Relaxed structures: Sb(0001) on TaN-ended TaN(10−11) (tungsten carbide structure)

The metal film is strained to fit the substrate, and the learned potential PET-MAD placed it. DFT then relaxed the substrate's upper half and the film's two nearest planes, with the rest of the film rigid.

The substrate's slab alone (45 N and 45 Ta atoms), relaxed in r2SCAN+rVV10:
90
Lattice="-3.1341 8.2117 0 -10.2356 -5.4745 0 0 0 30.3064" pbc="T T F"
Ta -9.05 -1.887 5.5
Ta -4.941 -1.887 5.5
Ta -10.094 0.85 5.5
Ta -5.986 0.85 5.5
Ta -1.878 0.85 5.5
Ta -11.139 3.588 5.5
Ta -7.031 3.588 5.5
Ta -2.922 3.588 5.5
Ta -3.967 6.325 5.5
N -11.049 -2.65 5.837
N -6.94 -2.65 5.837
N -12.093 0.087 5.837
N -7.985 0.087 5.837
N -3.877 0.087 5.837
N -13.138 2.825 5.837
N -9.03 2.825 5.837
N -4.921 2.825 5.837
N -5.966 5.562 5.837
Ta -10.09 -3.852 7.373
Ta -11.134 -1.114 7.373
Ta -7.026 -1.114 7.373
Ta -2.918 -1.114 7.373
Ta -12.179 1.623 7.373
Ta -8.071 1.623 7.373
Ta -3.962 1.623 7.373
Ta -9.115 4.36 7.373
Ta -5.007 4.36 7.373
N -9.07 -1.894 7.665
N -4.961 -1.894 7.665
N -10.114 0.843 7.665
N -6.006 0.843 7.665
N -1.898 0.843 7.665
N -11.159 3.58 7.665
N -7.051 3.58 7.665
N -2.942 3.58 7.665
N -3.987 6.318 7.665
Ta -8.076 -3.082 9.279
Ta -9.12 -0.345 9.279
Ta -5.012 -0.345 9.279
Ta -0.904 -0.345 9.279
Ta -10.165 2.392 9.279
Ta -6.057 2.392 9.279
Ta -1.949 2.392 9.279
Ta -7.102 5.13 9.279
Ta -2.993 5.13 9.279
N -10.13 -3.866 9.597
N -11.175 -1.129 9.597
N -7.066 -1.129 9.597
N -2.958 -1.129 9.597
N -12.219 1.608 9.597
N -8.111 1.608 9.597
N -4.003 1.608 9.597
N -9.156 4.346 9.597
N -5.047 4.346 9.597
Ta -10.175 -2.314 11.195
Ta -6.067 -2.314 11.195
Ta -11.22 0.423 11.195
Ta -7.112 0.423 11.195
Ta -3.003 0.423 11.195
Ta -12.265 3.16 11.195
Ta -8.156 3.16 11.195
Ta -4.048 3.16 11.195
Ta -5.093 5.898 11.195
N -8.115 -3.095 11.507
N -9.16 -0.358 11.507
N -5.051 -0.358 11.507
N -0.943 -0.358 11.507
N -10.204 2.38 11.507
N -6.096 2.38 11.507
N -1.988 2.38 11.507
N -7.141 5.117 11.507
N -3.032 5.117 11.507
Ta -8.084 -1.514 13.068
Ta -3.975 -1.514 13.068
Ta -9.128 1.223 13.068
Ta -5.02 1.223 13.068
Ta -0.912 1.223 13.068
Ta -10.173 3.96 13.068
Ta -6.065 3.96 13.068
Ta -1.956 3.96 13.068
Ta -3.001 6.698 13.068
N -10.321 -2.368 13.332
N -6.212 -2.367 13.332
N -11.365 0.37 13.332
N -7.257 0.37 13.332
N -3.149 0.37 13.332
N -12.41 3.107 13.332
N -8.302 3.107 13.332
N -4.193 3.107 13.332
N -5.238 5.844 13.332

The strained film alone (36 Sb atoms), relaxed in r2SCAN+rVV10:
36
Lattice="-3.1341 8.2117 0 -10.2356 -5.4745 0 0 0 30.3064" pbc="T T F"
Sb -10.55 -3.951 15.526
Sb -3.204 -1.67 15.526
Sb -7.66 -0.758 15.526
Sb -12.117 0.155 15.526
Sb -4.771 2.436 15.526
Sb -9.227 3.348 15.526
Sb -5.651 -2.401 17.005
Sb -10.108 -1.488 17.005
Sb -2.762 0.793 17.005
Sb -7.218 1.705 17.004
Sb -11.675 2.618 17.005
Sb -4.328 4.899 17.004
Sb -8.155 -3.046 19.266
Sb -5.266 0.147 19.266
Sb -9.722 1.06 19.266
Sb -2.376 3.341 19.266
Sb -6.833 4.253 19.266
Sb -3.943 7.446 19.266
Sb -10.604 -3.807 20.776
Sb -3.258 -1.526 20.776
Sb -7.715 -0.613 20.776
Sb -12.171 0.299 20.776
Sb -4.825 2.58 20.776
Sb -9.282 3.493 20.776
Sb -5.707 -2.286 23.047
Sb -10.163 -1.374 23.047
Sb -2.817 0.908 23.047
Sb -7.274 1.82 23.047
Sb -11.73 2.732 23.047
Sb -4.384 5.013 23.047
Sb -8.155 -3.046 24.557
Sb -5.266 0.147 24.557
Sb -9.722 1.06 24.557
Sb -2.376 3.341 24.557
Sb -6.833 4.253 24.557
Sb -3.943 7.446 24.557
